Relaxed surfaces of NiFeTi2O6 (P-1)

Miller indices refer to the conventional cell with roughly a = 10.1 Å, b = 5.1 Å, c = 5.5 Å, alpha = 90.0°, beta = 62.6°, gamma = 120.0°. A slab's termination, or an adsorbate's site, needn't be the most stable one. Unless it was free, the lattice is the bulk crystal's, which may come from another functional.

A (101) slab with CO added as an adsorbate (1 C, 8 Fe, 8 Ni, 49 O and 16 Ti atoms), relaxed in r2SCAN+U with the first 22 atoms held:
82
Lattice="5.0653 0 0 -0.0191 15.0141 0 0 0 25.4657" pbc="T T F"
O 3.614 5.986 6.215
O 3.604 13.495 6.211
O 4.47 1.155 6.925
O 0.859 4.925 6.903
O 4.463 8.66 6.925
O 0.85 12.43 6.899
Ti 4.947 6.884 7.188
Ti 4.936 14.393 7.185
Fe 0.024 3.137 7.256
Fe 0.015 10.643 7.252
Ti 2.517 5.389 7.517
Ti 2.507 12.897 7.512
Ni 2.692 1.511 7.797
O 1.724 7.239 7.823
Ni 2.684 9.018 7.796
O 1.713 14.745 7.817
O 3.201 3.569 7.868
O 3.192 11.076 7.862
O 4.097 6.334 8.704
O 4.088 13.843 8.701
O 1.104 2.399 8.846
O 1.098 9.908 8.844
O 3.452 1.466 9.649
O 1.908 5.136 9.589
O 3.446 8.975 9.65
O 1.899 12.642 9.584
Ti 2.617 3.425 9.858
Ni 2.599 7.109 9.879
Ti 2.608 10.933 9.858
Ni 2.588 14.613 9.876
Ti 0.089 1.869 10.342
Ti 0.081 9.385 10.345
Fe 0.098 5.647 10.357
Fe 0.086 13.15 10.356
O 4.315 3.749 10.543
O 4.306 11.257 10.543
O 0.827 0.183 10.684
O 0.82 7.694 10.69
O 1.644 2.851 11.377
O 1.631 10.364 11.38
O 3.641 6.522 11.592
O 3.627 14.033 11.587
O 4.464 1.685 12.279
O 4.451 9.188 12.282
O 0.97 5.624 12.425
O 0.956 13.135 12.421
Fe 0.122 3.727 12.607
Ti 0.129 7.51 12.621
Fe 0.116 11.229 12.634
Ti 0.116 15.011 12.619
Ni 2.684 2.267 13.084
Ti 2.667 5.947 13.107
Ni 2.667 9.779 13.099
Ti 2.654 13.458 13.103
O 1.836 0.404 13.316
O 1.831 7.907 13.321
O 3.378 4.237 13.382
O 3.362 11.747 13.37
O 4.184 6.971 14.124
O 4.164 14.488 14.118
O 1.188 3.04 14.265
O 1.172 10.549 14.297
O 2.091 5.803 15.102
O 3.567 9.641 15.129
O 2.07 13.315 15.098
Ni 2.601 0.354 15.166
O 3.563 2.133 15.151
Ni 2.608 7.862 15.164
Ti 2.751 11.493 15.442
Ti 2.771 3.979 15.451
Fe 0.201 6.217 15.693
Fe 0.182 13.751 15.703
Ti 0.34 2.487 15.78
Ti 0.32 9.97 15.84
O 0.824 0.714 16.045
O 4.427 4.443 16.071
O 0.839 8.201 16.052
O 4.412 11.982 16.051
O 1.674 3.386 16.755
O 1.703 10.882 16.776
C 4.354 9.905 18.081
O 3.993 9.985 19.141

A (101) slab with CO added as an adsorbate (1 C, 8 Fe, 8 Ni, 49 O and 16 Ti atoms), relaxed in r2SCAN+U with the first 22 atoms held:
82
Lattice="5.0653 0 0 -0.0191 15.0141 0 0 0 25.4657" pbc="T T F"
O 3.614 5.986 6.215
O 3.604 13.495 6.211
O 4.47 1.155 6.925
O 0.859 4.925 6.903
O 4.463 8.66 6.925
O 0.85 12.43 6.899
Ti 4.947 6.884 7.188
Ti 4.936 14.393 7.185
Fe 0.024 3.137 7.256
Fe 0.015 10.643 7.252
Ti 2.517 5.389 7.517
Ti 2.507 12.897 7.512
Ni 2.692 1.511 7.797
O 1.724 7.239 7.823
Ni 2.684 9.018 7.796
O 1.713 14.745 7.817
O 3.201 3.569 7.868
O 3.192 11.076 7.862
O 4.097 6.334 8.704
O 4.088 13.843 8.701
O 1.104 2.399 8.846
O 1.098 9.908 8.844
O 1.909 5.134 9.588
O 3.443 8.975 9.648
O 1.901 12.645 9.586
O 3.455 1.464 9.652
Ti 2.618 3.423 9.858
Ni 2.595 7.108 9.875
Ti 2.607 10.934 9.855
Ni 2.591 14.613 9.883
Ti 0.094 1.862 10.348
Ti 0.082 9.378 10.34
Fe 0.096 5.643 10.354
Fe 0.087 13.159 10.36
O 4.315 3.747 10.545
O 4.306 11.263 10.539
O 0.83 0.181 10.693
O 0.813 7.692 10.681
O 1.643 2.85 11.378
O 1.63 10.36 11.371
O 3.632 6.526 11.585
O 3.633 14.039 11.608
O 4.465 1.681 12.29
O 4.448 9.195 12.274
O 0.958 5.627 12.417
O 0.956 13.134 12.426
Fe 0.114 3.731 12.603
Ti 0.112 7.506 12.617
Fe 0.096 11.241 12.6
Ti 0.108 15.008 12.649
Ni 2.681 2.273 13.09
Ti 2.654 5.954 13.101
Ni 2.661 9.771 13.078
Ti 2.647 13.461 13.12
O 1.845 0.403 13.323
O 1.817 7.909 13.31
O 3.371 4.247 13.378
O 3.346 11.742 13.376
O 4.165 6.98 14.115
O 4.197 14.466 14.163
O 1.183 3.059 14.261
O 1.149 10.54 14.254
O 2.067 5.816 15.092
O 3.52 9.633 15.133
O 2.057 13.315 15.087
Ni 2.599 0.363 15.171
O 3.554 2.149 15.153
Ni 2.569 7.861 15.163
Ti 2.759 4.002 15.448
Ti 2.721 11.488 15.427
Fe 0.18 6.253 15.713
Ti 0.33 2.525 15.777
Ti 0.292 9.995 15.766
Fe 0.167 13.761 15.858
O 0.788 8.223 16.043
O 0.837 0.768 16.054
O 4.414 4.471 16.068
O 4.372 11.919 16.06
O 1.625 10.903 16.746
O 1.664 3.424 16.755
C 0.81 13.52 17.889
O 1.171 13.414 18.951

A (101) slab with CO added as an adsorbate (1 C, 8 Fe, 8 Ni, 49 O and 16 Ti atoms, net moment 2 μB), relaxed in r2SCAN+U with the first 22 atoms held:
82
Lattice="5.0653 0 0 -0.0191 15.0141 0 0 0 25.4657" pbc="T T F"
O 3.614 5.986 6.215
O 3.604 13.495 6.211
O 4.47 1.155 6.925
O 0.859 4.925 6.903
O 4.463 8.66 6.925
O 0.85 12.43 6.899
Ti 4.947 6.884 7.188
Ti 4.936 14.393 7.185
Fe 0.024 3.137 7.256
Fe 0.015 10.643 7.252
Ti 2.517 5.389 7.517
Ti 2.507 12.897 7.512
Ni 2.692 1.511 7.797
O 1.724 7.239 7.823
Ni 2.684 9.018 7.796
O 1.713 14.745 7.817
O 3.201 3.569 7.868
O 3.192 11.076 7.862
O 4.097 6.334 8.704
O 4.088 13.843 8.701
O 1.104 2.399 8.846
O 1.098 9.908 8.844
O 3.456 1.465 9.649
O 1.909 5.134 9.59
O 3.444 8.976 9.649
O 1.898 12.643 9.582
Ti 2.617 3.423 9.861
Ni 2.597 7.109 9.876
Ti 2.606 10.935 9.856
Ni 2.589 14.613 9.878
Ti 0.091 1.868 10.346
Ti 0.08 9.382 10.342
Fe 0.097 5.647 10.357
Fe 0.085 13.158 10.359
O 4.317 3.747 10.543
O 4.305 11.261 10.54
O 0.835 0.186 10.696
O 0.817 7.695 10.686
O 1.647 2.846 11.379
O 1.631 10.366 11.376
O 3.637 6.527 11.586
O 3.621 14.04 11.591
O 4.467 1.683 12.284
O 4.449 9.194 12.278
O 0.964 5.63 12.421
O 0.956 13.14 12.41
Ti 0.14 -0.001 12.634
Fe 0.119 3.733 12.601
Ti 0.123 7.509 12.62
Fe 0.102 11.241 12.611
Ni 2.69 2.254 13.104
Ti 2.663 5.954 13.102
Ni 2.667 9.779 13.087
Ti 2.65 13.464 13.11
O 1.825 7.912 13.316
O 1.832 0.392 13.379
O 3.376 4.248 13.372
O 3.357 11.746 13.384
O 4.173 6.978 14.119
O 4.16 14.458 14.11
O 1.187 3.054 14.254
O 1.159 10.539 14.266
O 3.56 2.153 15.106
O 2.08 5.807 15.1
O 2.017 13.283 15.092
Ni 2.583 7.861 15.168
O 3.535 9.64 15.152
Ni 2.628 0.307 15.278
Ti 2.769 3.989 15.44
Ti 2.729 11.489 15.452
Fe 0.189 6.241 15.708
Fe 0.131 13.751 15.714
Ti 0.328 2.508 15.755
Ti 0.309 9.987 15.78
O 0.8 8.214 16.043
O 0.769 0.719 16.053
O 4.432 4.447 16.062
O 4.38 11.966 16.078
O 1.68 3.375 16.743
O 1.634 10.888 16.758
C 3.242 0.128 17.162
O 3.281 0.215 18.285

A (101) slab with CO added as an adsorbate (1 C, 8 Fe, 8 Ni, 49 O and 16 Ti atoms), relaxed in r2SCAN+U with the first 22 atoms held:
82
Lattice="5.0653 0 0 -0.0191 15.0141 0 0 0 25.4657" pbc="T T F"
O 3.614 5.986 6.215
O 3.604 13.495 6.211
O 4.47 1.155 6.925
O 0.859 4.925 6.903
O 4.463 8.66 6.925
O 0.85 12.43 6.899
Ti 4.947 6.884 7.188
Ti 4.936 14.393 7.185
Fe 0.024 3.137 7.256
Fe 0.015 10.643 7.252
Ti 2.517 5.389 7.517
Ti 2.507 12.897 7.512
Ni 2.692 1.511 7.797
O 1.724 7.239 7.823
Ni 2.684 9.018 7.796
O 1.713 14.745 7.817
O 3.201 3.569 7.868
O 3.192 11.076 7.862
O 4.097 6.334 8.704
O 4.088 13.843 8.701
O 1.104 2.399 8.846
O 1.098 9.908 8.844
O 3.455 1.465 9.65
O 1.909 5.134 9.59
O 3.445 8.975 9.649
O 1.896 12.643 9.583
Ti 2.617 3.423 9.861
Ni 2.598 7.108 9.877
Ti 2.606 10.936 9.856
Ni 2.589 14.612 9.878
Ti 0.09 1.869 10.345
Ti 0.081 9.381 10.342
Fe 0.097 5.646 10.357
Fe 0.084 13.158 10.361
O 4.318 3.748 10.542
O 4.306 11.26 10.54
O 0.832 0.184 10.697
O 0.818 7.695 10.686
O 1.649 2.846 11.379
O 1.632 10.365 11.376
O 3.639 6.528 11.587
O 3.619 14.035 11.59
O 4.47 1.685 12.284
O 4.452 9.195 12.279
O 0.967 5.631 12.422
O 0.953 13.14 12.418
Ti 0.151 0.003 12.632
Fe 0.123 3.733 12.601
Ti 0.126 7.51 12.62
Fe 0.104 11.241 12.61
Ni 2.693 2.257 13.107
Ti 2.667 5.955 13.103
Ni 2.67 9.779 13.085
Ti 2.652 13.466 13.109
O 1.828 7.913 13.316
O 1.832 0.395 13.373
O 3.38 4.25 13.374
O 3.359 11.749 13.382
O 4.177 6.98 14.119
O 4.159 14.47 14.115
O 1.193 3.057 14.254
O 1.165 10.541 14.265
O 3.568 2.158 15.112
O 2.085 5.81 15.102
O 2.029 13.283 15.095
Ni 2.588 7.863 15.169
O 3.542 9.641 15.15
Ni 2.644 0.307 15.282
Ti 2.773 3.992 15.443
Ti 2.738 11.487 15.449
Fe 0.193 6.244 15.708
Fe 0.145 13.751 15.689
Ti 0.337 2.51 15.758
Ti 0.316 9.99 15.781
O 0.806 8.218 16.045
O 0.782 0.725 16.051
O 4.435 4.451 16.064
O 4.391 11.966 16.071
O 1.687 3.378 16.747
O 1.643 10.89 16.757
C 3.302 0.104 17.202
O 3.357 0.199 18.323

A (101) slab with H2O added as an adsorbate (8 Fe, 2 H, 8 Ni, 49 O and 16 Ti atoms), relaxed in r2SCAN+U with the first 22 atoms held:
83
Lattice="5.0653 0 0 -0.0191 15.0141 0 0 0 25.4657" pbc="T T F"
O 3.614 5.986 6.215
O 3.604 13.495 6.211
O 4.47 1.155 6.925
O 0.859 4.925 6.903
O 4.463 8.66 6.925
O 0.85 12.43 6.899
Ti 4.947 6.884 7.188
Ti 4.936 14.393 7.185
Fe 0.024 3.137 7.256
Fe 0.015 10.643 7.252
Ti 2.517 5.389 7.517
Ti 2.507 12.897 7.512
Ni 2.692 1.511 7.797
O 1.724 7.239 7.823
Ni 2.684 9.018 7.796
O 1.713 14.745 7.817
O 3.201 3.569 7.868
O 3.192 11.076 7.862
O 4.097 6.334 8.704
O 4.088 13.843 8.701
O 1.104 2.399 8.846
O 1.098 9.908 8.844
O 3.446 1.474 9.647
O 1.902 5.141 9.588
O 1.905 12.635 9.582
O 3.453 8.967 9.652
Ti 2.61 3.436 9.857
Ni 2.603 7.102 9.891
Ti 2.613 10.923 9.859
Ni 2.582 14.619 9.859
Ti 0.082 1.879 10.336
Fe 0.092 13.146 10.334
Fe 0.092 5.668 10.381
Ti 0.089 9.362 10.353
O 4.31 3.766 10.539
O 4.315 11.247 10.539
O 0.822 0.192 10.662
O 0.831 7.689 10.719
O 1.629 2.867 11.376
O 1.653 10.342 11.388
O 3.627 14.035 11.55
O 3.624 6.536 11.622
O 4.449 1.686 12.26
O 4.471 9.195 12.307
O 0.978 5.65 12.44
O 0.953 13.13 12.385
Ti 0.124 0 12.589
Fe 0.093 3.744 12.595
Fe 0.124 11.238 12.578
Ti 0.163 7.513 12.689
Ni 2.661 2.263 13.068
Ti 2.677 5.976 13.146
Ni 2.699 9.761 13.136
Ti 2.653 13.465 13.055
O 1.826 0.399 13.277
O 3.36 4.241 13.404
O 1.829 7.917 13.448
O 3.379 11.763 13.355
O 4.162 14.473 14.077
O 4.214 6.93 14.153
O 1.113 3.011 14.262
O 1.2 10.634 14.282
O 2.063 13.344 15.042
Ni 2.564 0.32 15.131
O 3.482 2.061 15.065
O 1.977 5.724 15.13
O 3.611 9.726 15.182
Ti 2.661 3.888 15.449
Ni 2.736 7.796 15.394
Ti 2.774 11.57 15.412
Fe 0.093 5.879 15.72
Fe 0.183 13.81 15.713
Ti 0.238 2.428 15.761
Ti 0.317 10.267 15.802
O 0.778 0.67 16.056
O 4.437 12.042 16.07
O 4.302 4.163 16.204
O 1.034 8.547 16.282
H 0.331 8.005 16.725
O 1.591 3.293 16.753
O 3.99 7.143 16.831
O 1.692 11.134 16.758
H 3.628 6.841 17.666

A (101) slab with H2O added as an adsorbate (8 Fe, 2 H, 8 Ni, 49 O and 16 Ti atoms), relaxed in r2SCAN+U with the first 22 atoms held:
83
Lattice="5.0653 0 0 -0.0191 15.0141 0 0 0 25.4657" pbc="T T F"
O 3.614 5.986 6.215
O 3.604 13.495 6.211
O 4.47 1.155 6.925
O 0.859 4.925 6.903
O 4.463 8.66 6.925
O 0.85 12.43 6.899
Ti 4.947 6.884 7.188
Ti 4.936 14.393 7.185
Fe 0.024 3.137 7.256
Fe 0.015 10.643 7.252
Ti 2.517 5.389 7.517
Ti 2.507 12.897 7.512
Ni 2.692 1.511 7.797
O 1.724 7.239 7.823
Ni 2.684 9.018 7.796
O 1.713 14.745 7.817
O 3.201 3.569 7.868
O 3.192 11.076 7.862
O 4.097 6.334 8.704
O 4.088 13.843 8.701
O 1.104 2.399 8.846
O 1.098 9.908 8.844
O 3.451 1.465 9.648
O 1.908 5.136 9.588
O 1.899 12.641 9.583
O 3.445 8.976 9.651
Ti 2.617 3.426 9.857
Ni 2.601 7.11 9.879
Ti 2.607 10.931 9.862
Ni 2.584 14.611 9.871
Ti 0.087 1.87 10.34
Ti 0.082 9.385 10.347
Fe 0.1 5.648 10.357
Fe 0.084 13.146 10.355
O 4.315 3.749 10.539
O 4.306 11.256 10.548
O 0.822 0.181 10.682
O 0.822 7.696 10.689
O 1.643 2.851 11.376
O 1.633 10.364 11.384
O 3.648 6.521 11.588
O 3.62 14.033 11.583
O 4.461 1.684 12.274
O 4.456 9.189 12.283
O 0.979 5.623 12.422
O 0.949 13.132 12.419
Fe 0.125 3.728 12.604
Ti 0.138 7.511 12.621
Ti 0.111 15.011 12.614
Fe 0.12 11.222 12.652
Ni 2.683 2.266 13.081
Ti 2.675 5.944 13.103
Ni 2.668 9.783 13.11
Ti 2.648 13.462 13.096
O 1.83 0.403 13.313
O 1.841 7.905 13.315
O 3.383 4.231 13.376
O 3.355 11.752 13.374
O 4.196 6.964 14.123
O 4.154 14.493 14.11
O 1.19 3.041 14.263
O 1.163 10.551 14.333
O 3.563 2.131 15.145
O 2.101 5.795 15.096
O 3.578 9.644 15.103
O 2.06 13.313 15.096
Ni 2.597 0.355 15.162
Ni 2.627 7.856 15.154
Ti 2.773 3.975 15.447
Ti 2.747 11.504 15.43
Fe 0.213 6.209 15.7
Fe 0.174 13.767 15.692
Ti 0.34 2.492 15.777
Ti 0.308 9.929 15.883
O 0.823 0.715 16.045
O 0.861 8.185 16.034
O 4.393 12.015 16.041
O 4.433 4.436 16.068
O 1.677 3.384 16.753
O 1.749 10.836 16.82
H 3.281 10.126 17.63
O 4.197 9.791 17.786
H 4.595 10.384 18.433

A (101) slab with H2O added as an adsorbate (8 Fe, 2 H, 8 Ni, 49 O and 16 Ti atoms, net moment 2 μB), relaxed in r2SCAN+U with the first 22 atoms held:
83
Lattice="5.0653 0 0 -0.0191 15.0141 0 0 0 25.4657" pbc="T T F"
O 3.614 5.986 6.215
O 3.604 13.495 6.211
O 4.47 1.155 6.925
O 0.859 4.925 6.903
O 4.463 8.66 6.925
O 0.85 12.43 6.899
Ti 4.947 6.884 7.188
Ti 4.936 14.393 7.185
Fe 0.024 3.137 7.256
Fe 0.015 10.643 7.252
Ti 2.517 5.389 7.517
Ti 2.507 12.897 7.512
Ni 2.692 1.511 7.797
O 1.724 7.239 7.823
Ni 2.684 9.018 7.796
O 1.713 14.745 7.817
O 3.201 3.569 7.868
O 3.192 11.076 7.862
O 4.097 6.334 8.704
O 4.088 13.843 8.701
O 1.104 2.399 8.846
O 1.098 9.908 8.844
O 1.919 5.123 9.584
O 3.439 8.985 9.641
O 1.888 12.652 9.589
O 3.463 1.454 9.655
Ti 2.625 3.415 9.862
Ni 2.599 7.117 9.856
Ti 2.601 10.945 9.853
Ni 2.586 14.604 9.904
Fe 0.107 5.641 10.33
Ti 0.075 9.383 10.33
Ti 0.097 1.86 10.355
Fe 0.066 13.175 10.386
O 4.329 3.733 10.537
O 4.301 11.277 10.533
O 0.825 7.704 10.645
O 0.827 0.179 10.755
O 1.663 2.828 11.392
O 1.626 10.375 11.37
O 3.655 6.542 11.532
O 3.577 14.048 11.654
O 4.45 9.19 12.245
O 4.466 1.679 12.313
O 0.986 5.633 12.359
O 0.906 13.157 12.439
Fe 0.161 3.745 12.577
Ti 0.134 7.503 12.579
Fe 0.089 11.225 12.595
Ti 0.107 0 12.694
Ti 2.681 5.973 13.039
Ni 2.66 9.748 13.056
Ni 2.729 2.289 13.159
Ti 2.6 13.41 13.176
O 3.434 4.291 13.316
O 1.837 7.902 13.263
O 3.355 11.721 13.38
O 1.778 0.416 13.536
O 4.204 6.969 14.062
O 4.074 14.451 14.18
O 1.277 3.195 14.269
O 1.098 10.446 14.255
O 2.108 5.856 15.021
O 3.758 2.385 15.098
Ni 2.573 7.814 15.125
O 3.474 9.538 15.055
O 1.835 13.028 15.054
Ni 2.678 0.272 15.23
Ti 2.88 4.106 15.42
Ti 2.605 11.34 15.449
Fe 0.233 6.327 15.719
Fe 5.023 13.399 15.733
Ti 0.403 2.824 15.786
Ti 0.212 9.907 15.762
O 4.528 4.59 16.123
O 0.789 8.17 16.07
O 1.152 1.038 16.196
O 4.28 11.667 16.166
H 0.404 0.531 16.574
O 3.828 14.858 16.668
O 1.802 3.642 16.759
O 1.558 10.745 16.77
H 3.383 14.64 17.491

A (101) slab with H2O added as an adsorbate (8 Fe, 2 H, 8 Ni, 49 O and 16 Ti atoms), relaxed in r2SCAN+U with the first 22 atoms held:
83
Lattice="5.0653 0 0 -0.0191 15.0141 0 0 0 25.4657" pbc="T T F"
O 3.614 5.986 6.215
O 3.604 13.495 6.211
O 4.47 1.155 6.925
O 0.859 4.925 6.903
O 4.463 8.66 6.925
O 0.85 12.43 6.899
Ti 4.947 6.884 7.188
Ti 4.936 14.393 7.185
Fe 0.024 3.137 7.256
Fe 0.015 10.643 7.252
Ti 2.517 5.389 7.517
Ti 2.507 12.897 7.512
Ni 2.692 1.511 7.797
O 1.724 7.239 7.823
Ni 2.684 9.018 7.796
O 1.713 14.745 7.817
O 3.201 3.569 7.868
O 3.192 11.076 7.862
O 4.097 6.334 8.704
O 4.088 13.843 8.701
O 1.104 2.399 8.846
O 1.098 9.908 8.844
O 1.914 5.128 9.586
O 3.44 8.982 9.645
O 1.894 12.648 9.583
O 3.46 1.46 9.653
Ti 2.621 3.415 9.862
Ni 2.593 7.114 9.86
Ti 2.602 10.944 9.854
Ni 2.593 14.609 9.89
Fe 0.102 5.639 10.336
Ti 0.076 9.387 10.335
Ti 0.096 1.855 10.354
Fe 0.082 13.175 10.379
O 4.322 3.74 10.541
O 4.303 11.276 10.536
O 0.839 0.181 10.717
O 0.814 7.7 10.662
O 1.658 2.835 11.389
O 1.623 10.375 11.372
O 3.637 6.53 11.55
O 3.613 14.044 11.621
O 4.477 1.684 12.307
O 4.442 9.195 12.259
O 0.963 5.624 12.385
O 0.967 13.155 12.438
Fe 0.13 3.731 12.58
Ti 0.114 7.508 12.589
Fe 0.084 11.252 12.593
Ti 0.173 0.004 12.689
Ni 2.706 2.253 13.137
Ti 2.662 5.959 13.055
Ni 2.652 9.771 13.067
Ti 2.667 13.481 13.144
O 1.818 7.907 13.276
O 1.838 0.408 13.448
O 3.389 4.256 13.354
O 3.35 11.747 13.403
O 4.172 6.967 14.077
O 4.205 14.433 14.151
O 1.208 3.126 14.282
O 1.104 10.519 14.26
O 2.073 5.838 15.042
Ni 2.554 7.828 15.131
O 3.473 9.568 15.065
O 1.968 13.231 15.132
O 3.618 2.22 15.179
Ni 2.745 0.283 15.392
Ti 2.782 4.06 15.412
Ti 2.65 11.398 15.447
Fe 0.192 6.302 15.713
Fe 0.086 13.389 15.725
Ti 0.323 2.759 15.801
Ti 0.228 9.936 15.758
O 4.445 4.535 16.071
O 0.769 8.179 16.055
O 4.292 11.673 16.2
O 1.037 1.037 16.277
H 0.334 0.495 16.721
O 1.699 3.624 16.757
O 1.579 10.806 16.75
O 3.978 14.652 16.83
H 3.614 14.349 17.664

A (101) slab (8 Fe, 8 Ni, 48 O and 16 Ti atoms), relaxed in r2SCAN+U with the first 22 atoms held:
80
Lattice="5.0653 0 0 -0.0191 15.0141 0 0 0 25.4657" pbc="T T F"
O 3.614 5.986 6.215
O 3.604 13.495 6.211
O 4.47 1.155 6.925
O 0.859 4.925 6.903
O 4.463 8.66 6.925
O 0.85 12.43 6.899
Ti 4.947 6.884 7.188
Ti 4.936 14.393 7.185
Fe 0.024 3.137 7.256
Fe 0.015 10.643 7.252
Ti 2.517 5.389 7.517
Ti 2.507 12.897 7.512
Ni 2.692 1.511 7.797
O 1.724 7.239 7.823
Ni 2.684 9.018 7.796
O 1.713 14.745 7.817
O 3.201 3.569 7.868
O 3.192 11.076 7.862
O 4.097 6.334 8.704
O 4.088 13.843 8.701
O 1.104 2.399 8.846
O 1.098 9.908 8.844
O 3.453 1.465 9.65
O 1.907 5.135 9.589
O 3.446 8.974 9.648
O 1.9 12.643 9.583
Ti 2.616 3.425 9.859
Ni 2.599 7.108 9.88
Ti 2.608 10.934 9.855
Ni 2.587 14.612 9.878
Ti 0.089 1.871 10.344
Ti 0.083 9.378 10.343
Fe 0.097 5.647 10.36
Fe 0.085 13.154 10.357
O 4.315 3.748 10.544
O 4.308 11.26 10.54
O 0.824 0.182 10.686
O 0.819 7.693 10.687
O 1.643 2.852 11.377
O 1.635 10.362 11.375
O 3.638 6.524 11.592
O 3.625 14.034 11.593
O 4.462 1.686 12.281
O 4.453 9.193 12.28
O 0.966 5.627 12.425
O 0.956 13.138 12.423
Ti 0.134 0 12.625
Fe 0.12 3.731 12.611
Ti 0.124 7.508 12.625
Fe 0.108 11.238 12.608
Ni 2.682 2.272 13.09
Ti 2.663 5.951 13.111
Ni 2.672 9.779 13.087
Ti 2.654 13.459 13.109
O 1.836 0.405 13.319
O 1.827 7.912 13.318
O 3.374 4.242 13.381
O 3.365 11.749 13.381
O 4.176 6.979 14.123
O 4.167 14.486 14.125
O 1.183 3.039 14.267
O 1.175 10.55 14.264
O 2.078 5.81 15.1
O 2.071 13.317 15.104
Ni 2.599 0.358 15.171
O 3.558 2.138 15.155
Ni 2.588 7.866 15.17
O 3.549 9.645 15.151
Ti 2.764 3.988 15.457
Ti 2.754 11.495 15.453
Fe 0.19 6.241 15.717
Fe 0.181 13.744 15.715
Ti 0.334 2.488 15.783
Ti 0.325 9.998 15.78
O 0.819 0.716 16.043
O 0.809 8.224 16.043
O 4.42 4.458 16.071
O 4.412 11.959 16.068
O 1.668 3.391 16.756
O 1.659 10.895 16.754
